Relaxed point defects in MgHg2Se2S (Cmc21)

Each is one defect in a periodic cell, named by the atoms that it adds and removes. Nearby atoms may have rearranged, and its site needn't be the most stable one. Unless it was free, the lattice is the bulk crystal's, which may come from another functional.

One Mg vacancy (Hg24Mg11S12Se24), relaxed in r2SCAN+rVV10:
71
Lattice="12.6892 0 0 -6.3446 -10.9556 -6.915 -12.6892 -21.9112 -27.6599" pbc="T T T"
S -6.345 -26.669 -28.733
Se -14.735 -26.818 -28.538
Se -10.643 -26.818 -28.538
Hg -10.859 -24.233 -27.852
Hg -1.83 -24.233 -27.852
Mg -6.345 -24.465 -27.727
S 0 -20.931 -25.394
S -6.345 -24.349 -25.28
Se -10.652 -24.293 -25.161
Se -2.037 -24.293 -25.161
Se -8.448 -20.567 -25.026
Se -4.241 -20.567 -25.026
Hg -10.939 -19.478 -24.462
Hg -1.75 -19.478 -24.462
Hg -8.417 -23.16 -24.294
Hg -4.272 -23.16 -24.294
Mg -12.689 -23.023 -24.195
Mg -6.345 -19.354 -24.159
Se -10.696 -19.495 -21.756
Se -1.994 -19.495 -21.756
S -6.345 -19.389 -21.715
Hg -2.014 -17.003 -20.863
Hg 2.014 -17.003 -20.863
Mg 0 -20.827 -20.815
Hg -8.471 -20.562 -20.849
Hg -4.218 -20.562 -20.849
Mg -6.345 -17.154 -20.747
S -6.345 -17.18 -18.298
Se -1.998 -16.993 -18.204
Se 1.998 -16.993 -18.204
Hg -8.395 -15.86 -17.5
Hg -4.294 -15.86 -17.5
Mg 0 -15.612 -17.351
S 0 -15.537 -14.918
Se -8.392 -15.964 -14.794
Se -4.297 -15.964 -14.794
S -6.345 -12.132 -14.843
Se -2.063 -12.163 -14.718
Se 2.063 -12.163 -14.718
Hg -4.292 -13.423 -13.974
Hg 4.292 -13.423 -13.974
Mg 0 -13.39 -13.817
S 6.345 -9.937 -11.477
S 0 -13.447 -11.384
Se -4.317 -13.413 -11.308
Se 4.317 -13.413 -11.308
Se -2.116 -9.597 -11.235
Se 2.116 -9.597 -11.235
Hg -2.093 -12.165 -10.639
Hg 2.093 -12.165 -10.639
Mg -6.345 -12.126 -10.374
Hg -4.444 -8.57 -10.41
Hg 4.444 -8.57 -10.41
Mg 0 -8.428 -10.338
S 0 -8.449 -7.885
Se 5.15 -8.544 -7.811
Se 7.539 -8.544 -7.811
Hg 4.379 -6.054 -7.239
Hg 8.31 -6.054 -7.239
Mg 0 -6.223 -6.864
Hg -1.704 -10.059 -6.766
Hg 1.704 -10.059 -6.766
Se 4.328 -6.021 -4.494
Se 8.361 -6.021 -4.494
S 0 -6.193 -4.436
Hg -2.095 -4.995 -3.523
Hg 2.095 -4.995 -3.523
Mg 6.345 -4.754 -3.52
S 0 -0.92 -1.059
Se 4.257 -1.34 -1.007
Se 8.432 -1.34 -1.007

One interstitial Cu atom (CuHg16Mg8S8Se16), relaxed in r2SCAN+rVV10 with the lattice free:
49
Lattice="-0.0222 -7.3202 -6.9821 0.0281 0.0031 -13.9676 12.7175 -14.5775 -13.9901" pbc="T T T"
Se 8.435 -15.841 -28.842
Se 10.632 -19.461 -28.571
Hg 10.803 -16.773 -28.081
Se 8.26 -13.466 -25.588
Se 10.689 -16.973 -25.419
Hg 10.784 -19.539 -24.68
Hg 8.339 -16.007 -24.617
Mg 12.723 -15.69 -24.516
Mg 6.314 -12.138 -24.527
Hg 9.94 -12.569 -23.954
S 6.393 -12.042 -22.078
Se 10.803 -19.415 -21.983
Se 4.415 -8.547 -21.991
Se 8.396 -15.842 -21.944
Hg 10.71 -16.845 -21.121
Hg 2.173 -9.649 -21.142
Mg 6.406 -9.848 -21.005
Hg 8.237 -13.391 -20.892
S 6.333 -9.936 -18.566
S 0.108 -6.247 -18.636
Cu 11.801 -18.934 -18.497
Se 4.359 -6.134 -18.483
Se 10.699 -16.951 -18.443
Se 8.474 -13.436 -18.287
Hg 2.167 -4.955 -17.657
Hg 4.278 -8.681 -17.634
Hg 8.223 -15.998 -17.504
Mg 6.39 -12.127 -17.505
S 6.371 -12.051 -15.066
Se 4.379 -8.54 -14.975
Se 2.058 -4.869 -14.996
Hg 8.557 -13.206 -14.377
Hg 2.109 -9.66 -14.192
Hg 4.33 -5.978 -14.203
Mg 6.402 -9.84 -14.044
Mg 0.078 -6.191 -14.029
S 6.328 -9.933 -11.6
S 0.109 -6.226 -11.588
Se 4.411 -6.078 -11.523
Se 2.019 -2.402 -11.5
Hg 4.277 -8.605 -10.703
Hg 2.166 -4.946 -10.698
S 0.061 -1.062 -8.091
Se 2.101 -4.876 -8.027
Hg 4.346 -6.014 -7.186
Mg 0.096 -6.195 -7.115
Se 2.048 -2.422 -4.532
Mg 0.044 -1.11 -3.584
S 0.092 -1.084 -1.141

One interstitial Na atom (Hg24Mg12NaS12Se24), relaxed in r2SCAN+rVV10 with the lattice free:
73
Lattice="-12.7504 0 0 0 -0.0196 13.8619 19.1256 10.9524 20.7773" pbc="T T T"
S 0 1.037 2.382
Se -8.378 1.264 2.511
Se -4.372 1.264 2.511
Se -2.052 2.39 5.943
Se 2.052 2.39 5.943
S -6.375 2.556 5.881
Mg 0 1.133 6.843
Hg -8.421 1.282 6.771
Hg -4.329 1.282 6.771
S 0 1.243 9.273
Se -8.394 1.24 9.444
Se -4.356 1.24 9.444
S 6.375 4.736 9.353
Se -2.053 4.941 9.459
Se 2.053 4.941 9.459
Hg -2.112 2.394 10.226
Hg 2.112 2.394 10.226
Mg -6.375 2.528 10.396
S -6.375 2.58 12.838
S 0 6.23 12.778
Se -2.024 2.344 12.895
Se 2.024 2.344 12.895
Se 4.358 6.043 12.928
Se 8.393 6.043 12.928
Hg -2.055 4.916 13.553
Hg 2.055 4.916 13.553
Hg -8.423 1.287 13.698
Hg -4.327 1.287 13.698
Mg 0 1.032 13.802
Mg 6.375 4.773 13.912
Se -1.89 4.798 16.265
Se 1.89 4.798 16.265
S 12.751 8.406 16.276
S 6.375 4.836 16.365
Se 4.389 8.525 16.421
Se 8.362 8.525 16.421
Hg -2.061 2.259 17.139
Hg 2.061 2.259 17.139
Hg 4.05 5.856 17.108
Hg 8.7 5.856 17.108
Mg -6.375 2.574 17.304
Mg 0 6.202 17.3
Na 6.375 7.291 18.367
S 0 6.22 19.734
S 6.375 9.788 19.661
Se 4.302 6.007 19.844
Se 8.449 6.007 19.844
Se 10.731 9.715 19.814
Se 14.77 9.715 19.814
Hg -1.974 4.869 20.672
Hg 1.974 4.869 20.672
Hg 4.237 8.592 20.682
Hg 8.514 8.592 20.682
Mg 6.375 4.733 20.782
Mg 12.751 8.436 20.759
S 12.751 8.409 23.194
Se 4.33 8.559 23.325
Se 8.421 8.559 23.325
Hg 4.352 6.017 24.111
Hg 8.399 6.017 24.111
Hg 10.713 9.677 24.118
Hg 14.788 9.677 24.118
Mg 0 6.197 24.204
Mg 6.375 9.811 24.244
S 6.375 9.837 26.685
Se 10.707 9.681 26.788
Se 14.794 9.681 26.788
Hg 4.319 8.572 27.591
Hg 8.432 8.572 27.591
Mg 12.751 8.41 27.699
Hg 10.662 9.642 30.994
Hg 14.839 9.642 30.994
Mg 6.375 10.039 31.052

One interstitial Li atom (Hg24LiMg12S12Se24), relaxed in r2SCAN+rVV10 with the lattice free:
73
Lattice="-12.7073 0 0 0 -0.0065 13.8766 19.0609 10.9749 20.8097" pbc="T T T"
S 0 1.06 2.398
Se -8.367 1.234 2.534
Se -4.34 1.234 2.534
S -6.353 2.557 5.904
Se -2.048 2.409 5.961
Se 2.048 2.409 5.961
Hg -8.398 1.29 6.812
Hg -4.309 1.29 6.812
Mg 0 1.16 6.894
S 0 1.222 9.327
S 6.354 4.721 9.388
Se -8.381 1.233 9.478
Se -4.326 1.233 9.478
Se -2.049 4.951 9.468
Se 2.05 4.951 9.468
Hg -2.094 2.415 10.266
Hg 2.095 2.415 10.266
Mg -6.353 2.507 10.415
S 0 6.227 12.822
Se -2.009 2.363 12.935
Se 2.01 2.363 12.935
S -6.353 2.575 12.851
Se 4.33 6.058 12.972
Se 8.378 6.058 12.972
Hg -8.4 1.307 13.742
Hg -4.307 1.307 13.742
Hg -2.039 4.921 13.669
Hg 2.039 4.921 13.669
Mg 0 1.023 13.831
Mg 6.354 4.772 13.9
S 6.354 4.753 16.346
S 12.707 8.413 16.316
Se -1.966 4.873 16.366
Se 1.967 4.873 16.366
Se 4.399 8.536 16.467
Se 8.309 8.536 16.467
Hg -2.054 2.322 17.159
Hg 2.054 2.322 17.159
Hg 4.198 5.918 17.176
Hg 8.509 5.918 17.176
Mg -6.353 2.525 17.343
Mg 0 6.212 17.344
Li 6.354 7.441 18.869
S 6.354 9.765 19.727
S 0 6.255 19.78
Se 10.713 9.75 19.841
Se 14.702 9.75 19.841
Se 4.345 6.077 19.888
Se 8.362 6.077 19.888
Hg -1.983 4.898 20.69
Hg 1.983 4.898 20.69
Mg 6.354 4.738 20.833
Mg 12.707 8.464 20.821
Hg 4.158 8.646 20.793
Hg 8.549 8.646 20.793
S 12.707 8.419 23.255
Se 4.327 8.568 23.412
Se 8.381 8.568 23.412
Hg 4.341 6.012 24.181
Hg 8.367 6.012 24.181
Hg 10.675 9.682 24.2
Hg 14.74 9.682 24.2
Mg 0 6.203 24.261
Mg 6.354 9.866 24.307
S 6.354 9.892 26.746
Se 10.67 9.709 26.862
Se 14.745 9.709 26.862
Hg 4.318 8.596 27.65
Hg 8.389 8.596 27.65
Mg 12.707 8.419 27.755
Hg 10.61 9.646 31.027
Hg 14.805 9.646 31.027
Mg 6.354 10.03 31.144

One interstitial B atom (BHg24Mg12S12Se24), relaxed in r2SCAN+rVV10 with the lattice free:
73
Lattice="-12.8479 -0.1137 0.1257 -0.1353 -0.0501 13.7446 -18.9709 10.7872 -20.4686" pbc="T T T"
Hg -23.476 9.454 -17.123
Mg -19.025 9.655 -17.078
Hg -27.601 9.346 -17.014
S -18.982 9.681 -14.648
Se -23.551 9.353 -14.462
Se -27.592 9.586 -14.361
Hg -21.089 8.446 -13.937
Hg -16.921 8.403 -13.723
Mg -25.619 8.141 -13.49
Se -21.219 8.562 -11.233
Se -17.102 8.318 -11.062
S -25.615 8.014 -11.033
Hg -20.881 6.061 -10.668
Hg -16.929 5.749 -10.329
Hg -23.603 9.389 -10.297
Hg -27.679 9.346 -10.205
Mg -12.622 5.931 -10.058
Mg -19.128 9.605 -10.141
Se -20.057 6.514 -8.069
Se -16.707 5.821 -7.669
S -18.884 9.854 -7.727
Se -23.457 9.241 -7.611
S -12.598 5.63 -7.508
Se -27.45 9.351 -7.543
Hg -22.174 5.406 -7.382
Hg -16.924 8.373 -6.952
B -11.113 4.613 -6.81
Mg -18.822 4.665 -6.79
Hg -20.972 8.746 -6.764
Hg -14.757 4.38 -6.639
Mg -25.48 7.954 -6.605
Se -10.957 4.653 -4.683
S -19.291 4.546 -4.395
Se -17.143 8.333 -4.274
S -25.656 8.074 -4.198
Se -21.272 8.348 -4.178
Se -14.942 4.657 -4.051
Hg -21.504 5.711 -3.672
Hg -10.825 2.18 -3.434
Mg -6.473 2.462 -3.443
Hg -17.292 5.833 -3.428
Mg -12.845 5.957 -3.38
Hg -14.965 2.089 -3.296
S -6.503 2.423 -1.01
Se -21.309 5.828 -0.939
S -12.835 6.004 -0.934
Se -10.77 2.446 -0.808
Se -17.16 5.822 -0.774
Se -15.018 2.075 -0.658
Hg -4.561 1.047 -0.121
Hg -14.853 4.652 -0.101
Hg -8.57 1.169 -0.026
Mg -19.247 4.56 0.024
Hg -10.672 4.999 0.065
Mg -12.764 1.169 0.179
Se -4.467 1.181 2.546
S -19.136 4.468 2.459
S -12.824 1.018 2.612
Se -8.601 1.129 2.649
Se -14.754 4.677 2.615
Se -10.583 4.914 2.732
Hg -14.997 2.167 3.391
Mg -6.536 2.419 3.448
Hg -10.808 2.375 3.47
S -6.662 2.54 5.885
Se -15.205 1.965 6.058
Se -11.204 2.578 6.235
Hg -4.735 1.086 6.765
Hg -8.814 1.424 6.828
Mg -13.096 0.937 7.027
S -13.026 0.917 9.445
Se -4.562 1.148 9.43
Se -8.667 1.116 9.472

One interstitial C atom (CHg24Mg12S12Se24, net moment 2 μB), relaxed in r2SCAN+rVV10 with the lattice free:
73
Lattice="-12.7366 -0.0547 -0.0398 0.0437 0.0175 13.794 -18.9921 10.9172 20.6451" pbc="T T T"
S -12.836 1.059 2.372
Se -4.42 1.13 2.527
Se -8.517 1.205 2.463
S -6.39 2.575 5.763
Se -14.796 2.38 5.895
Se -10.745 2.369 5.89
Hg -8.445 1.301 6.645
Hg -4.346 1.312 6.67
Mg -12.77 1.097 6.837
S -19.025 4.684 9.202
S -12.766 1.064 9.277
Se -8.398 1.36 9.329
Se -10.667 4.887 9.348
Se -4.332 1.212 9.354
Se -14.731 4.851 9.413
Hg -14.85 2.293 10.183
Hg -10.739 2.351 10.16
Mg -6.325 2.536 10.288
S -6.365 2.541 12.724
S -12.74 6.197 12.729
Se -14.791 2.413 12.843
Se -10.713 2.387 12.822
Se -21.169 6.006 12.77
Se -17.162 6.005 12.787
Hg -8.421 1.276 13.592
Hg -10.705 4.926 13.645
Hg -14.865 5.003 13.575
Mg -12.756 1.114 13.73
Hg -4.304 1.311 13.665
Mg -19.221 4.673 13.75
C -19.481 4.446 15.986
S -17.811 4.467 15.986
S -25.378 8.357 16.148
Se -14.484 4.867 16.239
Se -10.577 4.923 16.287
Se -21.005 8.404 16.278
Hg -14.915 2.337 17.014
Hg -10.775 2.396 16.991
Hg -20.855 5.784 16.98
Mg -6.45 2.527 17.109
Mg -12.547 6.207 17.219
Hg -16.371 6.397 17.265
Se -21.077 6.026 19.635
S -12.669 6.205 19.647
S -19.039 9.846 19.611
Se -27.424 9.634 19.654
Se -23.371 9.671 19.672
Se -16.97 6.08 19.787
Hg -10.592 4.918 20.466
Hg -21.107 8.569 20.46
Mg -19.056 4.744 20.553
Hg -14.692 4.905 20.556
Mg -25.387 8.373 20.597
Hg -16.977 8.658 20.556
S -25.367 8.321 23.033
Se -20.99 8.447 23.123
Se -16.962 8.576 23.204
Hg -21.058 5.884 23.909
Hg -16.97 6.023 23.902
Hg -23.256 9.498 23.929
Hg -27.377 9.614 23.921
Mg -12.651 6.166 24.089
Mg -19.034 9.822 24.078
S -19.03 9.848 26.517
Se -27.396 9.65 26.588
Se -23.336 9.66 26.595
Hg -16.953 8.557 27.301
Hg -21.065 8.556 27.417
Mg -25.362 8.37 27.504
Se -16.877 8.709 30.003
Hg -23.221 9.579 30.793
Hg -27.305 9.786 30.78
Mg -18.992 9.814 30.97

One interstitial O atom (Hg24Mg12OS12Se24), relaxed in r2SCAN+rVV10 with the lattice free:
73
Lattice="-12.7088 0 0 0 -0.1043 13.8253 19.0631 10.8261 20.6549" pbc="T T T"
S 0.007 1.111 2.441
Se -8.399 1.269 2.528
Se -4.296 1.269 2.528
S -6.347 2.522 5.872
Se -2.057 2.295 6
Se 2.071 2.295 6
Hg -8.357 1.152 6.701
Hg -4.338 1.152 6.701
Mg 0.007 1.061 6.896
S 0.007 1.026 9.338
S 6.362 4.706 9.301
Se -8.362 1.202 9.383
Se -4.333 1.202 9.383
Se -2.065 4.827 9.516
Se 2.08 4.827 9.516
Hg -2.062 2.247 10.23
Hg 2.076 2.247 10.23
Mg -6.347 2.489 10.322
S 0.007 6.131 12.699
S -6.347 2.486 12.764
Se -2.008 2.325 12.893
Se 2.022 2.325 12.893
Se 4.342 5.985 12.896
Se 8.381 5.985 12.896
Hg -2.03 4.882 13.626
Hg 2.044 4.882 13.626
Hg -8.398 1.263 13.697
Hg -4.296 1.263 13.697
Mg 0.007 1.034 13.833
Mg 6.361 4.688 13.801
S 12.716 8.4 16.103
S 6.361 4.633 16.237
Se -1.963 4.84 16.307
Se 1.977 4.84 16.307
Se 4.327 8.47 16.274
Se 8.396 8.47 16.274
Hg 4.273 5.91 17.007
Hg 8.45 5.91 17.007
Hg -2.014 2.327 17.179
Hg 2.028 2.327 17.179
Mg 0.007 6.255 17.24
Mg -6.347 2.414 17.261
O 0.007 6.878 19.116
S 0.007 5.279 19.648
S 6.361 9.754 19.631
Se 4.357 5.937 19.712
Se 8.366 5.937 19.712
Se 10.648 9.651 19.715
Se 14.784 9.651 19.715
Mg 12.716 8.324 20.432
Hg 4.317 8.476 20.516
Hg 8.406 8.476 20.516
Mg 6.361 4.647 20.688
Hg -2.267 4.731 20.727
Hg 2.281 4.731 20.727
S 12.716 8.193 22.906
Se 4.346 8.404 23.181
Se 8.377 8.404 23.181
Hg 10.702 9.519 23.821
Hg 14.73 9.519 23.821
Hg 4.353 5.896 24.067
Hg 8.37 5.896 24.067
Mg 0.007 6.041 24.077
Mg 6.361 9.719 24.101
Se 10.7 9.475 26.523
Se 14.732 9.475 26.523
S 6.361 9.673 26.54
Hg 4.291 8.457 27.434
Hg 8.432 8.457 27.434
Mg 12.716 8.246 27.51
Hg 10.664 9.511 30.883
Hg 14.768 9.511 30.883
Mg 6.361 9.638 31.016
